Relaxed structures from a DFT study of Ta on Al's site in InAl7N8 (Cm)

They can include metastable forms and reference structures, such as a clean host or a free molecule. Learned potentials proposed many of the starting structures, and made any amorphous part.

A periodic cell (Al27In4N32Ta, charge +2), relaxed in DD-RSH-CAM:
64
Lattice="-5.0701 6.3149 5.4776 5.0701 6.3149 -5.4776 -5.1002 6.3149 -5.4806" pbc="T T T"
Al -0.037 11.035 -8.202
Al -2.613 9.489 -7.376
N -0.733 9.47 -7.433
Al -2.521 12.625 -7.299
N -0.6 12.625 -7.287
Al -2.624 15.791 -7.3
N 1.931 6.317 -5.452
N -3.18 9.514 -5.479
In 0.046 9.522 -5.517
N 2.13 9.464 -5.467
In -5.091 12.636 -5.478
N -2.987 12.64 -5.476
N -3.17 15.781 -5.451
Al -0.04 12.639 -5.43
Al -5.12 15.776 -5.426
N -0.677 7.799 -4.472
Ta -2.6 7.902 -4.522
Al 2.55 7.894 -4.516
N -5.705 7.998 -4.468
N -5.756 10.95 -4.466
Al -2.531 11.122 -4.504
N -0.666 11.152 -4.468
Al -2.547 14.207 -4.524
N -5.76 14.313 -4.465
N -5.757 17.246 -4.46
N -3.189 4.716 -2.708
Al -0.024 4.762 -2.727
N 1.89 4.764 -2.718
Al -5.175 7.907 -2.688
N -3.201 7.906 -2.661
Al 0.01 7.881 -2.669
N 1.905 7.877 -2.715
Al -5.106 11.024 -2.727
N -3.187 11.029 -2.714
Al -0.016 11.068 -2.728
Al -5.105 14.226 -2.731
N -3.193 14.225 -2.718
N -0.722 6.323 -1.958
N -0.721 12.628 -1.977
N -5.807 9.476 -1.95
Al -7.579 12.614 -1.892
Al -2.501 3.141 -1.835
N -0.585 3.162 -1.824
Al -2.596 6.26 -1.768
Al -2.484 9.528 -1.766
N -0.581 9.474 -1.81
N -5.671 12.627 -1.812
Al -2.613 12.641 -1.84
Al -0.105 3.183 0.017
N -3.156 6.308 0.044
In -5.081 9.47 0.003
N -2.975 9.476 0.025
N -8.079 12.596 -0.01
Al -5.067 12.589 0.006
In -0.079 12.595 -0.028
Al -2.529 4.734 0.966
N -5.741 7.788 1.012
Al -2.532 7.894 0.955
Al -7.613 10.987 0.976
Al -2.538 11.045 0.966
N -5.747 11.174 1.006
Al -5.092 7.877 2.747
N -3.175 4.746 2.764
N -3.173 7.875 2.77

A periodic cell (Al27In4N32Ta, charge +1, net moment 1 μB), relaxed in DD-RSH-CAM:
64
Lattice="-5.0701 6.3149 5.4776 5.0701 6.3149 -5.4776 -5.1002 6.3149 -5.4806" pbc="T T T"
Al -0.039 11.034 -8.187
Al -2.624 9.496 -7.357
N -0.737 9.471 -7.416
Al -2.529 12.626 -7.286
N -0.612 12.621 -7.272
Al -2.635 15.793 -7.289
In 0.006 9.462 -5.468
N 2.118 9.463 -5.465
N -3.253 9.567 -5.514
In -5.093 12.635 -5.464
N -2.989 12.645 -5.461
Al -0.025 6.278 -5.446
N 1.929 6.315 -5.447
Al -0.042 12.626 -5.421
Al -5.117 15.782 -5.414
N -3.172 15.78 -5.439
N -0.662 7.74 -4.453
Al 2.553 7.888 -4.516
N -5.694 8 -4.461
N -5.775 10.954 -4.455
Al -2.537 11.101 -4.508
N -0.668 11.147 -4.463
Al -2.547 14.21 -4.515
N -5.76 14.317 -4.454
Ta -2.697 7.976 -4.444
N -5.754 17.255 -4.449
N -3.192 4.727 -2.707
Al -0.029 4.76 -2.722
N 1.887 4.771 -2.715
Al -5.182 7.904 -2.668
Al 0 7.872 -2.693
N 1.91 7.875 -2.707
Al -5.109 11.025 -2.72
N -3.188 11.029 -2.708
Al -0.021 11.068 -2.72
Al -5.107 14.227 -2.717
N -3.194 14.228 -2.711
N -3.226 7.919 -2.561
N -0.724 12.628 -1.96
N -0.724 6.317 -1.939
N -5.818 9.479 -1.939
Al -7.566 12.611 -1.869
Al -2.518 3.151 -1.832
N -0.607 3.161 -1.83
Al -2.602 6.268 -1.753
Al -2.473 9.531 -1.753
N -0.569 9.473 -1.794
N -5.654 12.624 -1.818
Al -2.614 12.641 -1.824
Al -0.121 3.196 0.01
In -5.072 9.462 0.006
N -2.966 9.484 0.043
N -8.028 12.577 -0.048
In -0.003 12.593 -0.019
N -3.161 6.307 0.062
Al -2.546 4.729 0.973
N -5.741 7.78 1.018
Al -2.533 7.898 0.969
Al -7.608 11.019 0.959
N -5.74 11.147 1.015
Al -2.533 11.06 0.971
N -3.183 4.743 2.766
Al -5.096 7.874 2.757
N -3.175 7.878 2.777

A periodic cell (Al27In4N32Ta, net moment 2 μB), relaxed in DD-RSH-CAM:
64
Lattice="-5.0701 6.3149 5.4776 5.0701 6.3149 -5.4776 -5.1002 6.3149 -5.4806" pbc="T T T"
Al -0.028 11.038 -8.208
Al -2.62 9.513 -7.359
N -0.728 9.474 -7.444
Al -2.527 12.631 -7.305
N -0.616 12.614 -7.289
Al -2.634 15.788 -7.311
N -3.262 9.66 -5.555
N 1.951 6.314 -5.472
In -0.012 9.441 -5.482
N 2.117 9.466 -5.49
In -5.085 12.636 -5.489
N -2.982 12.662 -5.478
N -3.164 15.763 -5.456
Al -0.031 12.624 -5.443
Al -5.109 15.782 -5.438
N -0.63 7.72 -4.494
Al 2.566 7.893 -4.539
N -5.673 8.009 -4.481
Ta -2.767 7.969 -4.505
N -5.775 10.958 -4.478
Al -2.528 11.104 -4.537
N -0.657 11.15 -4.484
Al -2.535 14.211 -4.532
N -5.751 14.318 -4.474
N -5.739 17.261 -4.472
N -3.181 4.731 -2.726
Al -0.019 4.761 -2.745
N 1.896 4.78 -2.743
Al -5.15 7.903 -2.677
Al -0.016 7.866 -2.746
N 1.913 7.874 -2.729
Al -5.097 11.021 -2.746
N -3.176 11.03 -2.726
Al -0.016 11.064 -2.741
Al -5.099 14.226 -2.736
N -3.184 14.228 -2.729
N -3.256 7.937 -2.506
N -0.72 6.315 -1.961
N -5.822 9.483 -1.96
N -0.709 12.629 -1.975
N -0.603 3.161 -1.854
Al -7.556 12.595 -1.888
N -5.64 12.619 -1.854
Al -2.512 3.157 -1.847
Al -2.605 6.302 -1.781
Al -2.468 9.499 -1.783
N -0.558 9.47 -1.816
Al -2.598 12.635 -1.842
N -7.999 12.489 -0.096
Al -0.084 3.208 -0.017
N -3.153 6.306 0.049
In -5.05 9.457 -0.024
N -2.948 9.491 0.033
In -10.124 12.601 -0.039
Al -5.089 12.596 0.006
Al -2.543 4.724 0.948
Al -7.586 11.004 0.935
Al -2.516 11.067 0.948
N -5.726 7.781 1
Al -2.523 7.901 0.953
N -5.715 11.133 0.994
N -3.179 4.735 2.734
Al -5.084 7.875 2.743
N -3.163 7.881 2.765

A periodic cell (Al27In4N32Ta, charge -1, net moment 1 μB), relaxed in DD-RSH-CAM:
64
Lattice="-5.0701 6.3149 5.4776 5.0701 6.3149 -5.4776 -5.1002 6.3149 -5.4806" pbc="T T T"
Al -0.039 11.064 -8.227
N -0.735 9.486 -7.447
Al -2.621 9.494 -7.338
Al -2.531 12.638 -7.275
N -0.616 12.628 -7.258
Al -2.634 15.799 -7.286
In -0.049 9.452 -5.478
N 2.049 9.485 -5.483
N -3.232 9.588 -5.485
In -5.095 12.644 -5.458
N 1.842 6.316 -5.444
In -5.045 6.425 -5.421
N -2.99 12.649 -5.447
Al -0.038 12.622 -5.412
Al -5.128 15.833 -5.429
N -3.171 15.773 -5.431
Ta -2.816 7.8 -4.592
Al 2.431 7.893 -4.506
N -5.781 10.955 -4.478
Al -2.539 11.096 -4.5
N -0.671 11.155 -4.453
Al -2.536 14.208 -4.504
N -5.748 14.351 -4.484
N -5.78 17.299 -4.478
N -0.664 7.784 -4.418
N -5.917 8.107 -4.369
Al -5.089 11.018 -2.751
Al -5.079 14.25 -2.754
N -3.185 4.725 -2.712
Al 0.001 4.735 -2.666
N 1.908 4.775 -2.687
Al -5.188 7.914 -2.688
Al -0.036 7.87 -2.69
N 1.864 7.876 -2.659
N -3.181 11.021 -2.71
Al -0.04 11.083 -2.695
N -3.175 14.245 -2.712
N -3.242 7.937 -2.583
N -5.582 12.638 -1.971
N -0.735 6.305 -1.927
N -5.816 9.502 -1.913
Al -7.499 12.594 -1.929
N -0.757 12.613 -1.913
N -0.605 3.142 -1.788
Al -2.518 3.159 -1.815
Al -2.62 6.299 -1.784
Al -2.485 9.503 -1.783
N -0.58 9.48 -1.796
Al -2.652 12.636 -1.783
N -7.377 12.443 -0.125
Al -0.118 3.148 0.044
In -5.037 9.425 0.012
N -2.946 9.487 0.032
Al -5.376 12.568 0.018
N -3.157 6.318 0.054
Al -2.555 4.716 0.952
N -5.73 7.761 1.047
Al -2.517 7.914 0.959
Al -7.527 10.976 0.971
Al -2.564 11.098 0.953
N -5.654 11.034 1.108
N -3.193 4.739 2.745
Al -5.093 7.845 2.812
N -3.159 7.878 2.761

A periodic cell (Al27In4N32Ta, charge -2), relaxed in DD-RSH-CAM:
64
Lattice="-5.0701 6.3149 5.4776 5.0701 6.3149 -5.4776 -5.1002 6.3149 -5.4806" pbc="T T T"
Al -0.025 11.079 -8.252
N -0.724 9.494 -7.467
Al -2.61 9.506 -7.33
Al -2.523 12.643 -7.28
N -0.61 12.626 -7.26
Al -2.624 15.801 -7.293
N 1.84 6.316 -5.454
In -0.068 9.45 -5.489
N 2.041 9.485 -5.489
N -3.207 9.634 -5.505
In -5.083 12.624 -5.46
In -5.075 6.41 -5.446
Al -0.027 12.625 -5.418
N -2.979 12.666 -5.45
Al -5.131 15.835 -5.439
N -3.169 15.786 -5.435
Ta -2.893 7.699 -4.655
Al 2.426 7.899 -4.51
N -5.773 10.93 -4.497
Al -2.528 11.094 -4.517
N -0.658 11.161 -4.465
Al -2.523 14.218 -4.505
N -5.74 14.342 -4.505
N -5.814 17.269 -4.481
N -0.624 7.801 -4.413
N -5.922 8.111 -4.369
Al -5.089 11.009 -2.769
Al -5.079 14.257 -2.769
N -3.17 4.719 -2.702
Al 0.003 4.734 -2.669
N 1.906 4.784 -2.696
Al -5.145 7.892 -2.712
Al -0.034 7.874 -2.697
N 1.87 7.88 -2.655
N -3.186 11.016 -2.727
Al -0.042 11.085 -2.708
N -3.179 14.252 -2.722
N -3.22 7.947 -2.571
N -5.574 12.639 -1.994
N -0.8 12.6 -1.959
N -0.724 6.304 -1.927
N -5.81 9.492 -1.926
Al -7.503 12.611 -1.945
N -0.603 3.14 -1.8
Al -2.511 3.156 -1.811
Al -2.611 6.315 -1.798
Al -2.484 9.499 -1.799
N -0.575 9.487 -1.801
Al -2.668 12.63 -1.806
N -7.334 12.436 -0.15
Al -0.049 3.108 0.021
N -3.146 6.315 0.048
In -5.042 9.431 0.001
N -2.955 9.489 0.018
Al -5.366 12.592 0.025
Al -2.544 4.706 0.939
Al -2.511 7.918 0.939
Al -2.574 11.092 0.947
N -5.717 7.767 1.045
Al -7.543 10.995 0.974
N -5.655 11.039 1.104
N -3.188 4.746 2.739
N -3.143 7.891 2.734
Al -5.078 7.837 2.829

A periodic cell (Al27In4N32Ta, charge -4, net moment 2 μB), relaxed in DD-RSH-CAM:
64
Lattice="-5.0701 6.3149 5.4776 5.0701 6.3149 -5.4776 -5.1002 6.3149 -5.4806" pbc="T T T"
Al 0 11.092 -8.278
N -0.666 9.538 -7.603
Al 2.488 9.484 -7.271
N -0.59 12.63 -7.284
Al -2.597 15.824 -7.252
Al -2.574 9.4 -7.212
Al -2.493 12.613 -7.247
In -5.026 6.56 -5.47
In -0.308 9.361 -5.497
N 1.923 9.531 -5.506
N -3.51 9.785 -5.524
In -5.058 12.566 -5.444
N -2.959 12.64 -5.415
Al -0.022 12.623 -5.443
N -3.137 15.801 -5.401
Al -5.095 15.852 -5.443
Ta -2.633 7.898 -4.781
Al 2.118 7.862 -4.495
Al -2.537 11.011 -4.509
N -0.64 11.194 -4.463
Al -2.517 14.208 -4.512
N -5.704 14.33 -4.534
N -5.698 17.364 -4.547
N 0.047 7.633 -4.368
N -5.891 10.965 -4.446
Al -5.199 7.927 -2.768
Al -5.107 11.037 -2.767
Al -5.064 14.264 -2.782
N -3.16 4.751 -2.729
N 1.961 4.756 -2.694
N -3.199 11.022 -2.725
Al -0.026 11.092 -2.711
N -3.167 14.236 -2.729
Al 0.054 4.699 -2.648
Al 0.055 7.846 -2.61
N -3.284 7.924 -2.58
N 1.931 7.882 -2.486
N -0.761 12.625 -1.97
N -5.576 12.655 -1.977
N -0.721 6.279 -1.909
N -5.792 9.52 -1.923
Al -2.471 9.461 -1.883
N -0.676 3.127 -1.808
Al -2.617 6.334 -1.816
N -0.552 9.481 -1.806
Al -2.625 12.608 -1.824
Al -7.508 12.708 -1.836
N -3.156 6.333 0.031
In -4.949 9.396 -0.032
N -2.866 9.475 -0.015
N -7.256 12.438 -0.022
Al -5.238 12.507 0.028
N -3.165 12.505 -0.048
Al -0.239 3.134 0.069
Al -2.48 7.908 0.921
Al -2.485 11.073 0.936
Al -2.648 4.717 0.959
N -5.721 7.774 1.001
Al -7.451 10.966 1.016
N -1.026 1.754 1.096
N -5.58 10.96 1.115
N -3.181 7.895 2.667
N -3.19 4.78 2.806
Al -5.098 7.863 2.774

A periodic cell (Al27In4N32Ta, charge -3, net moment 1 μB), relaxed in DD-RSH-CAM:
64
Lattice="-5.0701 6.3149 5.4776 5.0701 6.3149 -5.4776 -5.1002 6.3149 -5.4806" pbc="T T T"
Al -0.008 11.08 -8.25
N -0.712 9.521 -7.547
Al -2.605 9.506 -7.323
Al 2.497 9.483 -7.282
N -0.59 12.624 -7.271
Al -2.589 15.808 -7.253
Al -2.494 12.624 -7.243
N -3.433 9.715 -5.582
In -5.061 6.543 -5.461
In -0.298 9.35 -5.458
N 1.934 9.529 -5.521
In -5.061 12.586 -5.444
N -2.96 12.631 -5.413
Al -0.017 12.619 -5.432
Al -5.09 15.849 -5.437
N -3.135 15.811 -5.406
Ta -2.728 7.919 -4.695
Al 2.124 7.862 -4.499
N -5.848 10.949 -4.463
Al -2.524 11.01 -4.516
N -0.641 11.183 -4.463
Al -2.513 14.211 -4.51
N -5.707 14.337 -4.513
N -5.702 17.349 -4.52
N 0.095 7.636 -4.366
Al -5.215 7.917 -2.755
Al -5.09 11.021 -2.769
Al -5.069 14.258 -2.766
Al 0.018 4.73 -2.677
N -3.168 4.753 -2.729
N 1.933 4.786 -2.729
N -3.19 11.007 -2.737
Al -0.021 11.079 -2.712
N -3.174 14.236 -2.729
Al 0.062 7.85 -2.606
N -3.256 7.91 -2.593
N 1.939 7.879 -2.48
N -5.58 12.638 -1.967
N -0.748 12.617 -1.971
N -0.727 6.291 -1.908
N -5.781 9.512 -1.918
Al -2.46 9.459 -1.868
Al -7.493 12.629 -1.886
N -0.661 3.137 -1.826
Al -2.614 6.324 -1.797
N -0.548 9.481 -1.796
Al -2.619 12.604 -1.838
N -3.157 12.505 -0.067
Al -0.22 3.117 0.042
In -4.968 9.415 -0.014
N -2.882 9.466 0.001
N -7.335 12.527 -0.046
Al -5.229 12.531 0.017
N -3.148 6.332 0.051
Al -2.618 4.699 0.943
Al -2.48 7.905 0.943
Al -2.487 11.08 0.913
N -5.708 7.774 1.015
Al -7.491 11.005 0.992
N -1.02 1.761 1.1
N -5.628 11.006 1.085
N -3.149 7.89 2.746
N -3.177 4.756 2.787
Al -5.092 7.859 2.789

A periodic cell (Al27In4N32Ta), relaxed in DD-RSH-CAM:
64
Lattice="-5.0701 6.3149 5.4776 5.0701 6.3149 -5.4776 -5.1002 6.3149 -5.4806" pbc="T T T"
Al -0.043 11.036 -8.187
Al -2.635 9.491 -7.361
N -0.744 9.472 -7.413
Al -2.541 12.616 -7.276
N -0.63 12.612 -7.262
Al -2.646 15.793 -7.282
In -4.999 6.325 -5.465
N 2.087 9.468 -5.471
N -3.312 9.582 -5.538
In -5.084 12.63 -5.466
N 1.916 6.306 -5.45
In -0.037 9.449 -5.437
N -2.98 12.618 -5.444
Al -0.032 12.634 -5.422
Al -5.104 15.795 -5.411
N -3.162 15.765 -5.427
N -0.65 7.698 -4.478
Al 2.507 7.882 -4.518
N -5.773 8.008 -4.455
N -5.793 10.956 -4.461
Al -2.504 11.054 -4.474
N -0.634 11.178 -4.45
Al -2.54 14.197 -4.512
N -5.746 14.322 -4.456
N -5.736 17.281 -4.456
Ta -2.739 8.092 -4.396
N -3.194 4.724 -2.712
Al -0.027 4.758 -2.724
N 1.89 4.766 -2.724
Al -5.229 7.896 -2.676
Al -0.023 7.88 -2.722
N 1.895 7.868 -2.692
Al -5.113 11.026 -2.729
N -3.201 11.051 -2.693
Al -0.005 11.081 -2.702
Al -5.1 14.227 -2.716
N -3.187 14.227 -2.708
N -3.304 7.9 -2.546
N -0.732 6.321 -1.943
N -5.832 9.483 -1.938
Al -7.548 12.606 -1.856
N -0.705 12.636 -1.922
Al -2.533 3.155 -1.831
N -0.624 3.163 -1.834
Al -2.615 6.272 -1.766
Al -2.439 9.518 -1.824
N -0.53 9.483 -1.781
N -5.642 12.624 -1.846
Al -2.604 12.643 -1.805
N -7.929 12.543 -0.05
Al -0.161 3.184 0.008
In -5.037 9.45 -0.012
N -2.931 9.482 0.009
Al -5.121 12.572 0.016
N -3.154 6.314 0.055
Al -7.577 11.015 0.949
Al -2.518 11.065 0.95
Al -2.563 4.728 0.969
N -5.732 7.784 1.02
Al -2.518 7.904 0.958
N -5.71 11.112 1.018
N -3.175 4.746 2.765
Al -5.095 7.874 2.764
N -3.171 7.875 2.766

A periodic cell (Al27In4N32Ta, charge -2, net moment 2 μB), relaxed in DD-RSH-CAM:
64
Lattice="-5.0701 6.3149 5.4776 5.0701 6.3149 -5.4776 -5.1002 6.3149 -5.4806" pbc="T T T"
Al -0.037 11.066 -8.239
N -0.736 9.485 -7.468
Al -2.628 9.506 -7.355
Al -2.527 12.633 -7.274
N -0.619 12.618 -7.264
Al -2.624 15.795 -7.29
N -3.257 9.644 -5.559
In -0.077 9.455 -5.485
N 2.027 9.495 -5.502
In -5.083 12.626 -5.461
In -5.025 6.472 -5.425
Al -0.034 12.622 -5.422
N -2.981 12.652 -5.445
Al -5.123 15.845 -5.44
N -3.164 15.783 -5.436
Ta -2.774 7.841 -4.594
Al 2.366 7.892 -4.51
N -5.782 10.936 -4.492
Al -2.533 11.06 -4.517
N -0.663 11.163 -4.459
Al -2.528 14.212 -4.513
N -5.737 14.351 -4.503
N -5.772 17.313 -4.491
N -0.531 7.764 -4.42
N -5.997 8.103 -4.369
Al -5.09 11.012 -2.767
Al -5.078 14.25 -2.77
N -3.183 4.726 -2.721
Al 0.003 4.73 -2.673
N 1.909 4.785 -2.715
Al -5.182 7.903 -2.72
Al -0.023 7.873 -2.686
N -3.187 11.015 -2.726
Al -0.036 11.083 -2.7
N -3.176 14.246 -2.725
N 1.868 7.871 -2.633
N -3.261 7.911 -2.538
N -5.577 12.637 -1.998
N -0.733 6.3 -1.928
N -5.81 9.497 -1.923
Al -7.498 12.605 -1.922
N -0.769 12.611 -1.933
N -0.615 3.134 -1.801
Al -2.522 3.16 -1.822
Al -2.622 6.3 -1.784
Al -2.477 9.475 -1.831
N -0.569 9.483 -1.799
Al -2.652 12.625 -1.805
N -7.328 12.467 -0.122
Al -0.1 3.108 0.038
In -5.017 9.424 -0.006
N -2.929 9.49 0.013
Al -5.35 12.562 0.012
N -3.228 12.613 0.006
N -3.153 6.311 0.056
Al -2.553 4.706 0.946
Al -2.509 7.915 0.94
Al -2.552 11.099 0.931
N -5.722 7.765 1.033
Al -7.522 10.996 0.959
N -5.649 11.019 1.101
N -3.186 4.741 2.746
N -3.155 7.883 2.739
Al -5.091 7.843 2.804

A periodic cell (Al27In4N32Ta, charge -1, net moment 3 μB), relaxed in DD-RSH-CAM:
64
Lattice="-5.0701 6.3149 5.4776 5.0701 6.3149 -5.4776 -5.1002 6.3149 -5.4806" pbc="T T T"
Al -0.023 11.056 -8.21
N -0.723 9.481 -7.462
Al -2.607 9.523 -7.358
Al -2.522 12.644 -7.288
N -0.605 12.621 -7.268
Al -2.625 15.777 -7.292
N -3.169 9.691 -5.56
N 1.878 6.299 -5.462
In -0.078 9.471 -5.479
N 2.031 9.483 -5.486
In -5.079 12.612 -5.463
N -2.979 12.674 -5.456
Al -0.078 6.284 -5.443
In -5.066 6.403 -5.435
Al -5.134 9.426 -5.415
Al -0.024 12.632 -5.422
Al -5.112 15.804 -5.424
N -3.165 15.755 -5.433
N -0.621 7.757 -4.451
Ta -2.852 7.903 -4.547
Al 2.392 7.897 -4.507
N -5.765 10.93 -4.463
Al -2.522 11.125 -4.517
Al -2.53 14.214 -4.505
N -5.744 14.319 -4.47
N -5.742 17.287 -4.475
N -5.967 8.041 -4.404
N -0.659 11.176 -4.441
N -3.176 4.727 -2.708
Al -0.016 4.746 -2.705
N 1.899 4.789 -2.731
Al -5.123 7.91 -2.734
Al -0.047 7.868 -2.697
N 1.852 7.874 -2.663
Al -5.095 11.009 -2.732
N -3.173 11.026 -2.708
Al -0.013 11.073 -2.699
Al -5.092 14.228 -2.73
N -3.18 14.223 -2.706
N -3.2 7.924 -2.477
N -0.72 6.297 -1.928
N -5.808 9.478 -1.932
Al -7.555 12.581 -1.889
N -5.642 12.623 -1.852
N -0.715 12.624 -1.927
Al -2.515 3.155 -1.809
N -0.6 3.151 -1.806
Al -2.597 6.297 -1.757
Al -2.476 9.496 -1.754
N -0.574 9.483 -1.791
Al -2.606 12.63 -1.809
N -7.954 12.437 -0.107
In -5.048 9.453 0
N -3.146 6.301 0.074
N -2.949 9.493 0.062
Al -2.542 4.7 0.956
N -5.721 7.781 1.036
Al -2.519 7.898 0.968
Al -7.586 10.985 0.959
N -5.718 11.12 1.034
Al -2.524 11.083 0.959
N -3.175 4.72 2.745
Al -5.081 7.871 2.79
N -3.154 7.878 2.778
